Relaxed point defects in K2Cu2HfTe4 (P42/mcm)

Each is one defect in a periodic cell, named by the atoms that it adds and removes. Nearby atoms may have rearranged, and its site needn't be the most stable one. Unless it was free, the lattice is the bulk crystal's, which may come from another functional.

One interstitial H atom (Cu16HHf8K16Te32, charge +1), loosely relaxed in r2SCAN:
73
Lattice="12.2758 0 0 0 12.2758 0 0 0 14.662" pbc="T T T"
Te 1.629 1.622 2.147
Te 7.704 1.59 2.088
Te 4.518 4.559 2.096
Te 10.698 4.555 2.128
Te 1.565 7.731 2.077
Te 7.711 7.709 2.108
Te 4.531 10.713 2.083
Te 10.74 10.732 2.067
H 1.476 2.987 3.334
Hf 6.127 0.006 3.623
Cu 9.199 0.008 3.589
Cu 6.104 3.068 3.62
Hf 6.118 6.133 3.636
Cu 3.055 6.17 3.614
Hf 12.267 6.182 3.63
Cu 6.108 9.209 3.617
Cu 12.273 9.21 3.615
Cu 3.059 12.253 3.643
Cu 9.196 6.136 3.654
Hf 12.264 12.245 3.68
Cu 12.191 3.151 3.791
Te 7.719 10.7 5.136
Te 10.686 1.55 5.192
Te 4.532 1.573 5.169
Te 7.695 4.546 5.167
Te 1.59 4.608 5.214
Te 4.537 7.722 5.167
Te 10.694 7.739 5.169
Te 1.574 10.677 5.177
K 7.609 1.494 7.343
K 7.618 7.636 7.302
K 4.646 10.764 7.31
K 1.504 1.479 7.387
K 4.652 4.631 7.352
K 10.724 4.641 7.354
K 1.499 7.671 7.391
K 10.744 10.744 7.382
Te 4.542 1.561 9.445
Te 10.699 1.574 9.448
Te 1.554 4.532 9.43
Te 7.711 4.552 9.43
Te 4.553 7.704 9.428
Te 10.683 7.704 9.428
Te 7.701 10.685 9.413
Te 1.578 10.701 9.452
Cu 3.062 6.106 10.946
Cu 9.198 12.249 10.948
Cu 6.131 3.059 10.961
Cu 12.267 3.056 11.008
Hf 6.132 6.129 10.963
Cu 9.196 6.127 10.968
Hf 12.257 6.122 10.958
Cu 6.137 9.192 10.958
Cu 12.26 9.196 10.957
Cu 3.063 12.268 11.005
Hf 6.132 12.258 10.96
Hf 12.264 12.265 10.985
Te 7.722 1.565 12.474
Te 4.55 4.543 12.489
Te 10.679 4.556 12.513
Te 1.58 7.701 12.467
Te 7.714 7.711 12.493
Te 4.565 10.67 12.497
Te 10.673 10.67 12.489
Te 1.561 1.55 12.553
K 4.685 1.496 14.548
K 1.497 4.671 14.531
K 1.512 10.666 14.498
K 10.712 1.509 14.572
K 7.615 4.638 14.612
K 4.646 7.625 14.614
K 10.741 7.628 14.602
K 7.625 10.761 14.615

One interstitial H atom (Cu16HHf8K16Te32, charge -1), loosely relaxed in r2SCAN:
73
Lattice="12.2758 0 0 0 12.2758 0 0 0 14.662" pbc="T T T"
K 10.791 1.482 0.004
K 7.678 4.623 0.042
K 1.458 10.774 0.03
K 7.698 10.778 0.041
K 1.5 4.6 0.052
K 10.788 7.666 0.098
Te 1.625 1.465 1.868
Te 7.697 1.575 2.111
Te 4.56 4.603 2.099
Te 1.556 7.743 2.118
Te 7.781 7.68 2.127
Te 4.584 10.656 2.052
Te 10.73 10.826 2.149
Te 10.794 4.428 2.302
Cu 3.064 12.248 3.515
Cu 6.104 3.067 3.618
Cu 3.114 6.226 3.625
Cu 6.155 9.195 3.605
Cu 12.264 9.299 3.632
Hf 6.112 12.255 3.629
Cu 9.255 6.089 3.694
Hf 0.048 6.154 3.717
Hf 6.147 6.152 3.65
Cu 9.17 12.255 3.696
Hf 0.01 0.259 3.829
Cu 0.343 3.09 3.892
H 0.923 1.753 4.697
Te 4.51 1.577 5.119
Te 7.673 4.549 5.197
Te 10.706 7.748 5.193
Te 4.591 7.761 5.175
Te 1.58 10.741 5.168
Te 7.645 10.655 5.18
Te 1.717 4.738 5.307
Te 10.38 1.458 5.428
K 1.425 1.539 7.261
K 7.522 1.487 7.329
K 4.657 4.634 7.338
K 10.757 4.596 7.263
K 7.646 7.643 7.291
K 1.488 7.726 7.34
K 4.582 10.792 7.279
K 10.734 10.762 7.31
Te 4.556 1.578 9.429
Te 4.565 7.708 9.437
Te 1.552 10.702 9.423
Te 7.707 10.705 9.444
Te 10.681 1.607 9.498
Te 1.553 4.565 9.468
Te 7.729 4.572 9.465
Te 10.682 7.697 9.465
Cu 3.068 12.259 10.948
Hf 6.128 0.001 10.977
Cu 9.203 0 11
Hf 12.268 0.003 10.981
Cu 6.136 3.069 10.972
Cu 12.271 3.073 11.027
Cu 3.066 6.14 10.983
Hf 6.137 6.143 10.991
Cu 9.204 6.138 11.032
Hf 12.264 6.138 11.01
Cu 6.136 9.208 10.976
Cu 12.274 9.205 10.976
Te 1.603 1.568 12.476
Te 7.698 1.577 12.52
Te 4.557 4.554 12.511
Te 1.579 7.721 12.521
Te 7.703 7.727 12.533
Te 4.548 10.69 12.494
Te 10.698 10.685 12.517
Te 10.701 4.574 12.581
K 4.63 1.486 14.656
K 4.637 7.638 14.66

One interstitial H atom (Cu16HHf8K16Te32, atomic moments summing to 0.7 μB), relaxed in r2SCAN:
73
Lattice="12.2758 0 0 0 12.2758 0 0 0 14.662" pbc="T T T"
Te 1.663 1.442 2.029
Te 10.451 4.587 2.033
Te 7.693 1.565 2.106
Te 1.598 7.645 2.123
Te 7.693 7.7 2.143
Te 4.589 10.646 2.135
Te 10.698 10.649 2.104
Te 4.518 4.541 2.18
H 0.877 4.372 2.714
Cu 0.141 3.117 3.41
Cu 9.247 0.026 3.616
Hf 0.016 5.97 3.552
Cu 12.269 9.113 3.627
Hf 0.039 12.224 3.593
Cu 6.125 3.051 3.668
Hf 6.121 6.119 3.686
Cu 9.167 6.128 3.689
Cu 6.165 9.193 3.696
Cu 3.096 12.2 3.67
Hf 6.156 12.248 3.658
Cu 3.072 6.131 3.763
Te 10.801 1.661 5.037
Te 4.564 1.529 5.198
Te 7.689 4.534 5.228
Te 10.75 7.612 5.171
Te 4.581 7.721 5.24
Te 1.557 10.644 5.171
Te 7.783 10.706 5.182
Te 1.59 4.607 5.373
K 1.507 1.48 7.302
K 7.639 1.486 7.312
K 4.638 4.628 7.339
K 10.761 4.635 7.347
K 1.485 7.633 7.322
K 7.654 7.622 7.305
K 10.781 10.736 7.279
K 4.641 10.752 7.316
Te 10.693 1.542 9.397
Te 4.562 1.564 9.448
Te 10.691 7.703 9.448
Te 1.574 10.686 9.436
Te 7.697 10.676 9.431
Te 7.705 4.549 9.456
Te 1.579 4.551 9.46
Te 4.55 7.701 9.465
Cu 9.203 12.247 10.949
Cu 12.255 3.047 10.951
Cu 6.133 3.055 10.995
Cu 3.06 6.125 11.006
Hf 6.127 6.122 10.99
Cu 9.199 6.127 10.987
Hf 12.263 6.119 10.979
Cu 6.132 9.194 10.991
Cu 12.273 9.195 10.978
Cu 3.065 12.263 10.978
Hf 6.133 12.257 10.974
Hf 12.262 12.257 10.957
Te 7.725 1.549 12.498
Te 1.552 1.559 12.492
Te 4.548 4.538 12.527
Te 10.685 4.525 12.492
Te 1.553 7.694 12.526
Te 7.704 7.698 12.524
Te 4.554 10.688 12.517
Te 10.688 10.686 12.497
K 4.657 1.477 14.62
K 10.757 1.482 14.634
K 1.464 4.594 14.649
K 7.556 4.617 14.615
K 10.755 7.618 14.629
K 1.495 10.701 14.603
K 7.637 10.752 14.64
K 4.623 7.605 14.655
